Relaxed structures from a DFT study of H2O adsorbed on bare InP(110)

They can include metastable forms and reference structures, such as a clean host or a free molecule. Learned potentials proposed many of the starting structures, and made any amorphous part.

A slab (H2In30OP30), relaxed in r2SCAN+rVV10 with the first 24 atoms held:
63
Lattice="12.4857 0 0 0 11.7716 0 0 0 26" pbc="T T F"
P 2.082 1.655 5
P 6.243 1.657 5.001
P 10.404 1.655 5
P 2.081 7.543 5.002
P 6.243 7.545 5.001
P 10.405 7.543 5.002
In 0 0.414 5.651
In 4.163 0.413 5.651
In 8.323 0.413 5.651
In 0 6.3 5.651
In 4.162 6.301 5.651
In 8.323 6.301 5.651
In 2.083 2.927 7.23
In 6.243 2.928 7.231
In 10.403 2.927 7.23
In 2.08 8.813 7.234
In 6.243 8.815 7.232
In 10.406 8.813 7.234
P 0 4.403 7.308
P 4.162 4.407 7.311
P 8.323 4.407 7.311
P 0 10.293 7.313
P 4.161 10.292 7.313
P 8.325 10.292 7.313
In 4.162 0.04 9.371
In 8.326 0.022 9.39
In 12.483 0.023 9.39
P 2.075 1.525 9.396
P 6.249 1.524 9.396
P 10.404 1.528 9.401
In 4.162 5.877 9.397
In 8.326 5.878 9.401
In 12.484 5.874 9.398
P 2.078 7.37 9.376
P 6.245 7.372 9.375
P 10.406 7.38 9.39
P 4.161 10.307 11.4
P 0.023 4.409 11.5
P 4.163 4.388 11.484
P 8.303 4.412 11.502
In 2.093 8.831 11.487
In 6.229 8.833 11.486
In 10.405 8.823 11.527
P 0.001 10.296 11.462
P 8.323 10.295 11.462
In 2.094 2.884 11.599
In 6.233 2.885 11.599
In 10.405 2.948 11.57
In 0.005 0.408 13.142
In 8.324 0.409 13.141
In 4.162 6.3 13.108
In 8.333 6.331 13.136
In 12.477 6.327 13.134
In 4.166 0.216 13.298
P 2.097 7.577 13.743
P 6.225 7.58 13.742
P 2.102 1.596 13.808
P 6.228 1.597 13.806
P 10.407 1.649 13.782
P 10.406 7.583 13.785
H 3.4 9.636 14.74
H 4.934 9.631 14.738
O 4.169 10.227 14.855

A slab (H2In30OP30), relaxed in r2SCAN+rVV10 with the first 24 atoms held:
63
Lattice="12.4857 0 0 0 11.7716 0 0 0 26" pbc="T T F"
P 2.082 1.655 5
P 6.243 1.657 5.001
P 10.404 1.655 5
P 2.081 7.543 5.002
P 6.243 7.545 5.001
P 10.405 7.543 5.002
In 0 0.414 5.651
In 4.163 0.413 5.651
In 8.323 0.413 5.651
In 0 6.3 5.651
In 4.162 6.301 5.651
In 8.323 6.301 5.651
In 2.083 2.927 7.23
In 6.243 2.928 7.231
In 10.403 2.927 7.23
In 2.08 8.813 7.234
In 6.243 8.815 7.232
In 10.406 8.813 7.234
P 0 4.403 7.308
P 4.162 4.407 7.311
P 8.323 4.407 7.311
P 0 10.293 7.313
P 4.161 10.292 7.313
P 8.325 10.292 7.313
In 0.003 0.022 9.39
In 4.16 0.022 9.39
In 8.324 0.04 9.371
P 2.081 1.528 9.401
P 6.237 1.525 9.397
P 10.41 1.524 9.396
In 0.002 5.874 9.398
In 4.16 5.878 9.401
In 8.323 5.877 9.397
P 2.08 7.38 9.39
P 6.24 7.373 9.375
P 10.407 7.37 9.376
P 8.323 10.306 11.401
P 4.184 4.409 11.501
P 8.324 4.387 11.484
P 12.464 4.408 11.499
In 2.08 8.823 11.527
In 6.255 8.832 11.488
In 10.391 8.831 11.487
P 4.162 10.295 11.463
P 12.484 10.295 11.462
In 2.082 2.947 11.57
In 6.254 2.884 11.6
In 10.394 2.884 11.598
In 4.164 0.408 13.142
In 12.483 0.408 13.142
In 0.009 6.326 13.134
In 4.152 6.327 13.137
In 8.323 6.299 13.108
In 8.323 0.218 13.296
P 6.259 7.576 13.742
P 10.389 7.575 13.742
P 2.081 1.648 13.783
P 6.261 1.597 13.809
P 10.387 1.596 13.807
P 2.08 7.582 13.784
H 7.555 9.637 14.744
H 9.089 9.636 14.739
O 8.323 10.23 14.855
